Relaxed structures: Im-3m Nb(110) on Fm-3m TiC(100)

12 cells of Nb(110) on 10 of TiC(100), with [1-11] along [010]; the film is strained by +2.0% and −0.3% in the plane and −1.1% along its normal. The learned potential PET-MAD placed the film on the substrate, for up to three pairs of terminations. DFT then relaxed up to 6 Å on each side of the interface, with the rest of the substrate held and the rest of the film rigid, and the same atoms of each slab alone.

The interface (C60Nb60Ti60), relaxed in r2SCAN+rVV10:
180
Lattice="-6.1178 6.1178 0 -9.1767 -6.1178 0 0 0 35.84" pbc="T T F"
C -9.178 -3.059 6.806
C -6.119 -3.059 6.806
C -12.236 0 6.806
C -9.178 0 6.806
C -6.119 0 6.806
C -3.06 0 6.806
C -0.001 0 6.806
C -9.178 3.059 6.806
C -6.119 3.059 6.806
C -3.06 3.059 6.806
Ti -7.649 -4.588 6.907
Ti -10.708 -1.529 6.907
Ti -7.649 -1.529 6.907
Ti -4.59 -1.529 6.907
Ti -10.708 1.53 6.907
Ti -7.649 1.53 6.907
Ti -4.59 1.53 6.907
Ti -1.531 1.53 6.907
Ti -7.649 4.589 6.907
Ti -4.59 4.589 6.907
C -7.649 -4.589 8.979
Ti -9.178 -3.057 8.996
Ti -6.119 -3.057 8.996
C -10.708 -1.53 8.979
C -7.649 -1.53 8.979
C -4.59 -1.53 8.979
Ti -12.237 0.002 8.996
Ti -9.178 0.002 8.996
Ti -6.119 0.002 8.996
Ti -3.06 0.002 8.996
Ti -0.001 0.002 8.996
C -10.708 1.529 8.979
C -7.649 1.529 8.979
C -4.59 1.529 8.979
C -1.531 1.529 8.979
Ti -9.178 3.061 8.996
Ti -6.119 3.061 8.996
Ti -3.06 3.061 8.996
C -7.649 4.588 8.979
C -4.59 4.588 8.979
Ti -7.648 -4.586 11.14
C -9.177 -3.06 11.132
C -6.118 -3.06 11.132
Ti -10.707 -1.527 11.14
Ti -7.648 -1.527 11.14
Ti -4.589 -1.527 11.14
C -12.236 -0.001 11.132
C -9.177 -0.001 11.132
C -6.118 -0.001 11.132
C -3.059 -0.001 11.132
C 0 -0.001 11.132
Ti -10.707 1.532 11.14
Ti -7.648 1.532 11.14
Ti -4.589 1.532 11.14
Ti -1.531 1.532 11.14
C -9.177 3.058 11.132
C -6.118 3.058 11.132
C -3.059 3.058 11.132
Ti -7.648 4.591 11.14
Ti -4.589 4.591 11.14
Ti -9.176 -6.11 13.268
C -7.648 -4.587 13.289
Ti -9.187 -3.065 13.272
Ti -6.12 -3.065 13.268
C -10.707 -1.528 13.307
C -7.65 -1.52 13.315
C -4.59 -1.523 13.321
Ti -12.226 0.009 13.273
Ti -9.18 0.014 13.282
Ti -6.122 0.018 13.283
Ti -3.062 0.013 13.278
C -10.702 1.537 13.302
C -7.645 1.534 13.329
C -4.592 1.527 13.329
C -1.535 1.524 13.302
Ti -9.175 3.048 13.278
Ti -6.115 3.042 13.282
Ti -3.057 3.046 13.282
C -7.647 4.585 13.321
C -4.586 4.581 13.315
Ti -7.648 -4.587 15.391
C -9.178 -3.058 15.439
Ti -10.707 -1.528 15.398
Ti -7.655 -1.518 15.357
Ti -4.596 -1.518 15.356
C -12.235 0.001 15.439
Ti -1.541 1.504 15.43
Ti -10.696 1.557 15.43
Ti -7.64 4.578 15.356
Ti -4.581 4.579 15.357
C -12.234 -3.052 15.487
C -6.121 -3.026 15.463
C -9.179 -0.005 15.487
C -6.132 -0.013 15.528
C -3.078 -0.029 15.512
Ti -7.643 1.535 15.466
Ti -4.594 1.525 15.466
C -9.158 3.09 15.512
C -6.104 3.074 15.528
C -6.115 6.087 15.463
Ti -12.126 -3.056 17.545
Ti -9.178 -3.147 17.458
Ti -6.155 -3.075 17.503
Ti -15.258 0.018 17.503
Ti -9.287 -0.001 17.546
Ti -12.235 0.091 17.458
C -7.648 -4.587 17.608
Ti -6.241 0.029 17.627
Ti -3.096 0.034 17.585
C -1.523 1.463 17.629
C -10.713 1.598 17.629
Ti -9.141 3.027 17.585
Ti -5.996 3.033 17.626
C -10.707 -1.528 17.866
C -7.666 1.545 17.852
C -4.571 1.517 17.852
C -13.654 -1.535 18.244
C -7.758 -1.522 18.243
C -4.644 -1.538 18.432
C -7.592 4.599 18.432
Nb -7.647 -4.588 19.78
Nb -1.592 1.101 19.815
Nb -10.643 1.961 19.815
Nb -9.605 -2.302 19.85
Nb -11.807 -0.755 19.85
Nb -6.349 -1.954 19.976
Nb -8.251 0.09 19.973
Nb -4.962 0.473 19.953
Nb -7.273 2.588 19.952
Nb -3.984 2.972 19.973
Nb -5.887 5.015 19.976
Nb -3.059 -1.528 20.053
Nb -9.284 -4.811 22.257
Nb -11.335 -2.795 22.258
Nb -8.023 -2.302 22.301
Nb -4.725 -1.814 22.341
Nb -13.387 -0.755 22.3
Nb -10.076 -0.261 22.258
Nb -6.75 0.24 22.296
Nb -3.403 0.76 22.278
Nb -12.126 1.755 22.257
Nb -8.83 2.301 22.278
Nb -5.484 2.822 22.295
Nb -7.509 4.876 22.341
Nb -7.645 -4.588 24.566
Nb -9.685 -2.548 24.566
Nb -6.371 -2.038 24.566
Nb -3.057 -1.529 24.566
Nb -11.724 -0.509 24.566
Nb -8.41 0.001 24.566
Nb -5.096 0.511 24.566
Nb -1.782 1.021 24.566
Nb -10.449 2.04 24.566
Nb -7.136 2.55 24.566
Nb -3.822 3.06 24.566
Nb -5.861 5.099 24.566
Nb -9.306 -4.84 26.892
Nb -11.345 -2.801 26.892
Nb -8.031 -2.291 26.892
Nb -4.717 -1.782 26.892
Nb -13.384 -0.762 26.892
Nb -10.07 -0.252 26.892
Nb -6.757 0.258 26.892
Nb -3.443 0.768 26.892
Nb -12.11 1.787 26.892
Nb -8.796 2.297 26.892
Nb -5.482 2.807 26.892
Nb -7.521 4.846 26.892
Nb -7.657 -4.585 29.095
Nb -9.696 -2.545 29.095
Nb -6.382 -2.036 29.095
Nb -3.068 -1.526 29.095
Nb -11.735 -0.506 29.095
Nb -8.422 0.004 29.095
Nb -5.108 0.514 29.095
Nb -1.794 1.023 29.095
Nb -10.461 2.043 29.095
Nb -7.147 2.553 29.095
Nb -3.833 3.063 29.095
Nb -5.872 5.102 29.095

The strained slab of Im-3m Nb(110) alone (Nb60), relaxed in r2SCAN+rVV10:
60
Lattice="-6.1178 6.1178 0 -9.1767 -6.1178 0 0 0 22.4" pbc="T T F"
Nb -7.64 -4.59 6.645
Nb -9.679 -2.551 6.647
Nb -6.366 -2.041 6.647
Nb -3.053 -1.53 6.647
Nb -11.719 -0.511 6.646
Nb -8.405 -0.002 6.645
Nb -5.092 0.509 6.646
Nb -1.778 1.018 6.645
Nb -10.445 2.038 6.644
Nb -7.13 2.548 6.645
Nb -3.816 3.058 6.646
Nb -5.857 5.098 6.648
Nb -9.3 -4.843 8.889
Nb -11.34 -2.804 8.888
Nb -8.026 -2.294 8.889
Nb -4.712 -1.784 8.888
Nb -13.379 -0.765 8.889
Nb -10.065 -0.255 8.888
Nb -6.751 0.255 8.888
Nb -3.438 0.765 8.888
Nb -12.104 1.784 8.888
Nb -8.79 2.294 8.887
Nb -5.477 2.804 8.889
Nb -7.516 4.843 8.889
Nb -7.642 -4.589 11.201
Nb -9.681 -2.55 11.201
Nb -6.367 -2.04 11.201
Nb -3.054 -1.53 11.201
Nb -11.72 -0.511 11.201
Nb -8.407 -0.001 11.201
Nb -5.093 0.509 11.201
Nb -1.779 1.019 11.201
Nb -10.446 2.039 11.201
Nb -7.132 2.548 11.201
Nb -3.818 3.058 11.201
Nb -5.858 5.097 11.201
Nb -9.302 -4.842 13.527
Nb -11.341 -2.803 13.527
Nb -8.028 -2.293 13.527
Nb -4.714 -1.783 13.527
Nb -13.381 -0.764 13.527
Nb -10.067 -0.254 13.527
Nb -6.753 0.256 13.527
Nb -3.439 0.766 13.527
Nb -12.106 1.785 13.527
Nb -8.792 2.295 13.527
Nb -5.479 2.805 13.527
Nb -7.518 4.844 13.527
Nb -7.653 -4.586 15.73
Nb -9.693 -2.547 15.73
Nb -6.379 -2.037 15.73
Nb -3.065 -1.528 15.73
Nb -11.732 -0.508 15.73
Nb -8.418 0.002 15.73
Nb -5.104 0.512 15.73
Nb -1.79 1.022 15.73
Nb -10.457 2.041 15.73
Nb -7.144 2.551 15.73
Nb -3.83 3.061 15.73
Nb -5.869 5.1 15.73
